Relaxed structures: I41/amd YSi2(001) on I-42d CuAlTe2(001)

9 cells of YSi2(001) on 4 of CuAlTe2(001), with [010] along [100]; the film is strained by +1.5% and +1.5% in the plane and −2.2% along its normal. The learned potential PET-MAD placed the film on the substrate, for up to three pairs of terminations. DFT then relaxed up to 6 Å on each side of the interface, with the rest of the substrate held and the rest of the film rigid, and the same atoms of each slab alone.

The interface (28 Al, 28 Cu, 72 Si, 56 Te and 36 Y atoms), relaxed in r2SCAN+rVV10:
220
Lattice="12.0345 0 0 0 12.0345 0 0 0 48" pbc="T T F"
Te 4.414 4.869 6.679
Te 10.431 4.869 6.679
Te 4.414 10.886 6.679
Te 10.431 10.886 6.679
Cu 3.63 3.642 8.677
Cu 9.648 3.642 8.677
Cu 3.63 9.66 8.677
Cu 9.648 9.66 8.677
Al 5.474 5.573 8.772
Al 11.492 5.573 8.772
Al 5.474 11.591 8.772
Al 11.492 11.591 8.772
Te 4.419 1.603 10.041
Te 10.437 1.603 10.041
Te 1.518 4.511 9.998
Te 7.535 4.511 9.998
Te 4.419 7.62 10.041
Te 10.437 7.62 10.041
Te 1.518 10.528 9.998
Te 7.535 10.528 9.998
Al 0.026 3.001 11.545
Al 6.043 3.001 11.545
Cu 2.993 6.016 11.497
Cu 9.01 6.016 11.497
Al 0.026 9.018 11.545
Al 6.043 9.018 11.545
Cu 2.993 12.033 11.497
Cu 9.01 12.033 11.497
Te 1.504 1.451 13.027
Te 7.522 1.451 13.027
Te 4.513 4.566 13.027
Te 10.53 4.566 13.027
Te 1.504 7.468 13.027
Te 7.522 7.468 13.027
Te 4.513 10.584 13.027
Te 10.53 10.584 13.027
Cu 0 0 14.522
Cu 6.017 0 14.522
Al 3.009 3.009 14.522
Al 9.026 3.009 14.522
Cu 0 6.017 14.522
Cu 6.017 6.017 14.522
Al 3.009 9.026 14.522
Al 9.026 9.026 14.522
Te 4.566 1.504 16.017
Te 10.584 1.504 16.017
Te 1.451 4.513 16.017
Te 7.468 4.513 16.017
Te 4.566 7.522 16.017
Te 10.584 7.522 16.017
Te 1.451 10.53 16.017
Te 7.468 10.53 16.017
Al 3.009 0 17.512
Al 9.026 0 17.512
Cu 0 3.009 17.512
Cu 6.017 3.009 17.512
Al 3.009 6.017 17.512
Al 9.026 6.017 17.512
Cu 0 9.026 17.512
Cu 6.017 9.026 17.512
Te 1.504 1.558 19.007
Te 7.522 1.558 19.007
Te 4.513 4.459 19.007
Te 10.53 4.459 19.007
Te 1.504 7.575 19.007
Te 7.522 7.575 19.007
Te 4.513 10.477 19.007
Te 10.53 10.477 19.007
Al 0 0 20.502
Al 6.017 0 20.502
Cu 3.009 3.009 20.502
Cu 9.026 3.009 20.502
Al 0 6.017 20.502
Al 6.017 6.017 20.502
Cu 3.009 9.026 20.502
Cu 9.026 9.026 20.502
Te 4.459 1.504 21.997
Te 10.477 1.504 21.997
Te 1.558 4.513 21.997
Te 7.575 4.513 21.997
Te 4.459 7.522 21.997
Te 10.477 7.522 21.997
Te 1.558 10.53 21.997
Te 7.575 10.53 21.997
Cu 2.901 0.082 23.506
Al 6.004 3.039 23.464
Cu 9.025 6.012 23.501
Cu 2.986 6.086 23.486
Al 6.055 9.072 23.476
Al 11.985 9.095 23.474
Al 0.112 2.924 23.591
Cu 9.05 11.992 23.564
Te 1.111 7.187 24.783
Te 4.293 4.363 24.901
Te 4.322 10.451 24.94
Te 7.325 1.367 25.002
Te 10.509 4.497 24.975
Te 7.6 7.613 24.957
Te 1.47 1.327 25.217
Te 10.549 10.555 25.151
Al 3.442 8.036 25.568
Cu 5.456 6.473 25.952
Al 8.957 2.903 26.412
Al 3.573 2.379 26.711
Al 9.157 8.934 26.861
Te 7.315 4.846 27.037
Cu 5.708 1.229 27.286
Cu 11.971 11.409 27.331
Te 1.594 9.345 27.438
Te 1.779 5.218 27.524
Te 7.46 10.999 27.493
Cu 10.067 5.161 27.584
Si 4.791 11.132 27.613
Si 4.107 7.142 27.752
Si 1.81 2.87 28.5
Si 10.261 3.042 28.544
Si 5.903 3.217 28.481
Si 10.207 7.283 28.476
Si 1.972 11.648 28.532
Si 6.208 7.369 28.619
Si 10.103 11.284 28.664
Y 4.018 1.244 29.745
Y 8.004 1.16 29.73
Y 3.916 9.261 29.77
Y 3.989 5.223 29.882
Y 11.965 5.205 29.887
Y 8.021 5.325 29.912
Y 8.034 9.23 29.923
Y 11.97 9.262 29.913
Y 11.975 1.217 29.976
Si 5.966 11.267 30.739
Si 6.068 3.224 30.849
Si 1.954 7.247 30.77
Si 2.023 3.246 30.877
Si 9.916 3.239 30.858
Si 10 7.248 30.854
Si 1.97 11.24 30.905
Si 10.003 11.243 30.947
Si 5.929 7.276 30.953
Si 6.001 1.203 32.016
Si 1.983 5.276 32.048
Si 2.011 1.235 32.054
Si 9.953 1.248 32.074
Si 5.993 5.222 32.06
Si 9.97 5.252 32.067
Si 1.97 9.206 32.05
Si 9.979 9.213 32.085
Si 5.956 9.321 32.058
Y 4.01 3.237 33.2
Y 7.974 3.224 33.237
Y 11.998 3.242 33.223
Y 11.992 7.23 33.221
Y 3.966 7.255 33.23
Y 7.95 7.25 33.243
Y 3.99 11.272 33.216
Y 7.967 11.271 33.236
Y 11.999 11.255 33.264
Si 1.963 1.228 34.36
Si 5.974 1.228 34.36
Si 9.986 1.228 34.36
Si 1.963 5.239 34.36
Si 5.974 5.239 34.36
Si 9.986 5.239 34.36
Si 1.963 9.251 34.36
Si 5.974 9.251 34.36
Si 9.986 9.251 34.36
Si 3.97 1.234 35.56
Si 7.981 1.234 35.56
Si 11.993 1.234 35.56
Si 3.97 5.246 35.56
Si 7.981 5.246 35.56
Si 11.993 5.246 35.56
Si 3.97 9.257 35.56
Si 7.981 9.257 35.56
Si 11.993 9.257 35.56
Y 1.963 3.238 36.675
Y 5.974 3.238 36.675
Y 9.986 3.238 36.675
Y 1.963 7.25 36.675
Y 5.974 7.25 36.675
Y 9.986 7.25 36.675
Y 1.963 11.261 36.675
Y 5.974 11.261 36.675
Y 9.986 11.261 36.675
Si 3.968 1.229 37.855
Si 7.979 1.229 37.855
Si 11.991 1.229 37.855
Si 3.968 5.24 37.855
Si 7.979 5.24 37.855
Si 11.991 5.24 37.855
Si 3.968 9.252 37.855
Si 7.979 9.252 37.855
Si 11.991 9.252 37.855
Si 3.969 3.233 39.069
Si 7.98 3.233 39.069
Si 11.992 3.233 39.069
Si 3.969 7.245 39.069
Si 7.98 7.245 39.069
Si 11.992 7.245 39.069
Si 3.969 11.256 39.069
Si 7.98 11.256 39.069
Si 11.992 11.256 39.069
Y 1.96 1.225 40.271
Y 5.972 1.225 40.271
Y 9.983 1.225 40.271
Y 1.96 5.237 40.271
Y 5.972 5.237 40.271
Y 9.983 5.237 40.271
Y 1.96 9.248 40.271
Y 5.972 9.248 40.271
Y 9.983 9.248 40.271
Si 3.964 3.228 41.348
Si 7.976 3.228 41.348
Si 11.987 3.228 41.348
Si 3.964 7.239 41.348
Si 7.976 7.239 41.348
Si 11.987 7.239 41.348
Si 3.964 11.251 41.348
Si 7.976 11.251 41.348
Si 11.987 11.251 41.348

The strained slab of I41/amd YSi2(001) alone (72 Si and 36 Y atoms), relaxed in r2SCAN+rVV10:
108
Lattice="12.0345 0 0 0 12.0345 0 0 0 25.92" pbc="T T F"
Si 1.934 3.274 6.626
Si 5.946 3.274 6.626
Si 9.957 3.274 6.626
Si 1.934 7.285 6.626
Si 5.946 7.285 6.626
Si 9.957 7.285 6.626
Si 1.934 11.297 6.626
Si 5.946 11.297 6.626
Si 9.957 11.297 6.626
Y 3.94 1.268 7.732
Y 7.951 1.268 7.732
Y 11.963 1.268 7.732
Y 3.94 5.279 7.732
Y 7.951 5.279 7.732
Y 11.963 5.279 7.732
Y 3.94 9.291 7.732
Y 7.951 9.291 7.732
Y 11.963 9.291 7.732
Si 1.934 3.273 8.891
Si 5.945 3.273 8.892
Si 9.957 3.273 8.892
Si 1.934 7.285 8.891
Si 5.945 7.285 8.892
Si 9.957 7.285 8.892
Si 1.934 11.297 8.891
Si 5.945 11.297 8.891
Si 9.957 11.297 8.892
Si 1.935 1.268 10.078
Si 5.946 1.268 10.078
Si 9.958 1.268 10.078
Si 1.935 5.279 10.078
Si 5.946 5.279 10.078
Si 9.958 5.279 10.078
Si 1.935 9.291 10.078
Si 5.946 9.291 10.078
Si 9.958 9.291 10.078
Y 3.94 3.273 11.265
Y 7.952 3.273 11.265
Y 11.963 3.273 11.265
Y 3.94 7.285 11.265
Y 7.952 7.285 11.265
Y 11.963 7.285 11.265
Y 3.94 11.297 11.265
Y 7.952 11.297 11.265
Y 11.963 11.297 11.265
Si 1.934 1.265 12.358
Si 5.946 1.265 12.358
Si 9.957 1.265 12.358
Si 1.934 5.277 12.358
Si 5.946 5.277 12.358
Si 9.957 5.277 12.358
Si 1.934 9.288 12.358
Si 5.946 9.288 12.358
Si 9.957 9.288 12.358
Si 3.941 1.272 13.558
Si 7.953 1.272 13.558
Si 11.964 1.272 13.558
Si 3.941 5.283 13.558
Si 7.953 5.283 13.558
Si 11.964 5.283 13.558
Si 3.941 9.295 13.558
Si 7.953 9.295 13.558
Si 11.964 9.295 13.558
Y 1.935 3.275 14.672
Y 5.946 3.275 14.672
Y 9.957 3.275 14.672
Y 1.935 7.287 14.672
Y 5.946 7.287 14.672
Y 9.957 7.287 14.672
Y 1.935 11.298 14.672
Y 5.946 11.298 14.672
Y 9.957 11.298 14.672
Si 3.939 1.266 15.853
Si 7.951 1.266 15.853
Si 11.962 1.266 15.853
Si 3.939 5.278 15.853
Si 7.951 5.278 15.853
Si 11.962 5.278 15.853
Si 3.939 9.289 15.853
Si 7.951 9.289 15.853
Si 11.962 9.289 15.853
Si 3.94 3.271 17.067
Si 7.952 3.271 17.067
Si 11.963 3.271 17.067
Si 3.94 7.282 17.067
Si 7.952 7.282 17.067
Si 11.963 7.282 17.067
Si 3.94 11.293 17.067
Si 7.952 11.293 17.067
Si 11.963 11.293 17.067
Y 1.932 1.263 18.268
Y 5.943 1.263 18.268
Y 9.955 1.263 18.268
Y 1.932 5.274 18.268
Y 5.943 5.274 18.268
Y 9.955 5.274 18.268
Y 1.932 9.286 18.268
Y 5.943 9.286 18.268
Y 9.955 9.286 18.268
Si 3.936 3.265 19.345
Si 7.947 3.265 19.345
Si 11.959 3.265 19.345
Si 3.936 7.277 19.345
Si 7.947 7.277 19.345
Si 11.959 7.277 19.345
Si 3.936 11.288 19.345
Si 7.947 11.288 19.345
Si 11.959 11.288 19.345
